Relaxed structures: P4/nmm Bi2OS2(001) on Ibam SiSe2(110)

4 cells of Bi2OS2(001) on 2 of SiSe2(110), with [110] along [001]; the film is strained by +4.7% and +1.7% in the plane and −2.0% along its normal. The learned potential PET-MAD placed the film on the substrate, for up to three pairs of terminations. DFT then relaxed up to 6 Å on each side of the interface, with the rest of the substrate held and the rest of the film rigid, and the same atoms of each slab alone.

The interface (32 Bi, 16 O, 32 S, 32 Se and 16 Si atoms), relaxed in r2SCAN+rVV10:
128
Lattice="5.8508 0 0 0 11.3601 0 0 0 60.48" pbc="T T F"
Se 5.833 3.573 7.405
Se 2.908 9.253 7.405
Se 2.906 5.561 8.745
Se 5.831 11.241 8.745
Si 1.444 3.853 9.129
Si 4.37 3.853 9.128
Si 1.444 9.533 9.128
Si 4.37 9.533 9.129
Se 2.905 2.138 9.48
Se 5.83 7.819 9.48
Se 5.833 4.134 10.856
Se 2.908 9.814 10.856
Se 0 0.337 12.525
Se 2.925 6.017 12.525
Se 2.925 2.368 13.79
Se 0 8.048 13.79
Si 1.463 0.674 14.246
Si 4.388 0.674 14.246
Si 1.463 6.354 14.246
Si 4.388 6.354 14.246
Se 0 4.661 14.702
Se 2.925 10.341 14.702
Se 0 1.011 15.967
Se 2.925 6.691 15.967
Se 2.925 2.84 17.624
Se 0 8.52 17.624
Se 0 4.871 18.889
Se 2.925 10.551 18.889
Si 1.463 3.177 19.345
Si 4.388 3.177 19.345
Si 1.463 8.857 19.345
Si 4.388 8.857 19.345
Se 0 1.484 19.801
Se 2.925 7.164 19.801
Se 2.925 3.514 21.066
Se 0 9.194 21.066
Se 5.506 5.495 22.694
Se 2.61 11.13 22.687
Se 5.512 1.837 23.98
Se 2.594 7.523 24.055
Si 1.138 0.149 24.395
Si 4.066 0.121 24.412
Si 1.113 5.828 24.422
Si 4.036 5.787 24.422
Se 2.553 4.107 24.854
Se 5.543 9.809 24.898
Se 2.595 0.511 26.103
Se 5.494 6.127 26.135
S 0.855 1.933 28.96
S 3.769 4.628 29.004
S 1.272 7.609 28.989
S 3.929 10.323 29.125
Bi 4.079 1.888 29.286
Bi 1.143 4.632 29.263
Bi 3.941 7.564 29.292
Bi 1.244 10.315 29.266
S 1.034 4.681 31.743
S 1.073 10.366 31.738
S 3.973 1.864 31.758
S 3.984 7.516 31.761
Bi 0.984 1.854 33.048
Bi 3.91 4.694 33.048
Bi 0.984 7.534 33.048
Bi 3.91 10.374 33.048
O 2.476 0.423 34.258
O 5.413 0.426 34.251
O 2.488 3.266 34.251
O 5.401 3.263 34.258
O 2.476 6.103 34.258
O 5.413 6.106 34.251
O 2.488 8.946 34.251
O 5.401 8.943 34.258
Bi 3.922 1.86 35.467
Bi 0.997 4.7 35.467
Bi 3.922 7.54 35.467
Bi 0.997 10.38 35.467
S 1.038 1.835 36.78
S 3.964 4.675 36.78
S 1.038 7.515 36.78
S 3.964 10.355 36.78
Bi 1.102 1.828 39.275
Bi 4.027 4.668 39.275
Bi 1.102 7.508 39.275
Bi 4.027 10.348 39.275
S 3.828 1.849 39.573
S 0.903 4.689 39.573
S 3.828 7.529 39.573
S 0.903 10.369 39.573
S 0.899 1.861 42.594
S 3.825 4.701 42.594
S 0.899 7.541 42.594
S 3.825 10.381 42.594
Bi 4.028 1.84 42.888
Bi 1.103 4.68 42.888
Bi 4.028 7.52 42.888
Bi 1.103 10.36 42.888
S 3.965 1.847 45.386
S 1.04 4.687 45.386
S 3.965 7.527 45.386
S 1.04 10.367 45.386
Bi 0.984 1.854 46.695
Bi 3.91 4.694 46.695
Bi 0.984 7.534 46.695
Bi 3.91 10.374 46.695
O 2.476 0.423 47.905
O 5.413 0.426 47.898
O 2.488 3.266 47.898
O 5.401 3.263 47.905
O 2.476 6.103 47.905
O 5.413 6.106 47.898
O 2.488 8.946 47.898
O 5.401 8.943 47.905
Bi 3.922 1.86 49.114
Bi 0.997 4.7 49.114
Bi 3.922 7.54 49.114
Bi 0.997 10.38 49.114
S 1.034 1.833 50.398
S 3.96 4.673 50.398
S 1.034 7.513 50.398
S 3.96 10.354 50.398
Bi 1.17 1.815 52.869
Bi 4.095 4.655 52.869
Bi 1.17 7.495 52.869
Bi 4.095 10.335 52.869
S 3.796 1.845 53.11
S 0.871 4.685 53.11
S 3.796 7.525 53.11
S 0.871 10.365 53.11

The strained slab of P4/nmm Bi2OS2(001) alone (32 Bi, 16 O and 32 S atoms), relaxed in r2SCAN+rVV10:
80
Lattice="5.8508 0 0 0 11.3601 0 0 0 38.4" pbc="T T F"
S 0.848 1.938 7.129
S 3.774 4.596 7.13
S 0.851 7.618 7.127
S 3.772 10.275 7.13
Bi 4.065 1.902 7.404
Bi 1.14 4.628 7.4
Bi 4.068 7.583 7.408
Bi 1.138 10.308 7.406
S 3.945 1.852 9.879
S 1.022 4.688 9.875
S 3.945 7.532 9.883
S 1.021 10.369 9.882
Bi 0.951 1.856 11.174
Bi 3.877 4.696 11.174
Bi 0.951 7.536 11.174
Bi 3.877 10.376 11.174
O 2.443 0.425 12.384
O 5.38 0.428 12.377
O 2.455 3.268 12.377
O 5.368 3.265 12.384
O 2.443 6.105 12.384
O 5.38 6.108 12.377
O 2.455 8.948 12.377
O 5.368 8.945 12.384
Bi 3.889 1.862 13.593
Bi 0.964 4.702 13.593
Bi 3.889 7.542 13.593
Bi 0.964 10.382 13.593
S 1.005 1.837 14.906
S 3.931 4.678 14.906
S 1.005 7.518 14.906
S 3.931 10.358 14.906
Bi 1.069 1.83 17.402
Bi 3.994 4.67 17.402
Bi 1.069 7.51 17.402
Bi 3.994 10.35 17.402
S 3.795 1.852 17.699
S 0.87 4.692 17.699
S 3.795 7.532 17.699
S 0.87 10.372 17.699
S 0.866 1.864 20.72
S 3.792 4.704 20.72
S 0.866 7.544 20.72
S 3.792 10.384 20.72
Bi 3.995 1.842 21.014
Bi 1.069 4.682 21.014
Bi 3.995 7.522 21.014
Bi 1.069 10.362 21.014
S 3.932 1.849 23.512
S 1.007 4.689 23.512
S 3.932 7.529 23.512
S 1.007 10.369 23.512
Bi 0.951 1.856 24.822
Bi 3.877 4.696 24.822
Bi 0.951 7.536 24.822
Bi 3.877 10.376 24.822
O 2.443 0.425 26.032
O 5.38 0.428 26.025
O 2.455 3.268 26.025
O 5.368 3.265 26.032
O 2.443 6.105 26.032
O 5.38 6.108 26.025
O 2.455 8.948 26.025
O 5.368 8.945 26.032
Bi 3.889 1.862 27.24
Bi 0.964 4.702 27.24
Bi 3.889 7.542 27.24
Bi 0.964 10.382 27.24
S 1.001 1.836 28.525
S 3.927 4.676 28.525
S 1.001 7.516 28.525
S 3.927 10.356 28.525
Bi 1.137 1.818 30.995
Bi 4.062 4.658 30.995
Bi 1.137 7.498 30.995
Bi 4.062 10.338 30.995
S 3.763 1.847 31.236
S 0.838 4.687 31.236
S 3.763 7.527 31.236
S 0.838 10.367 31.236
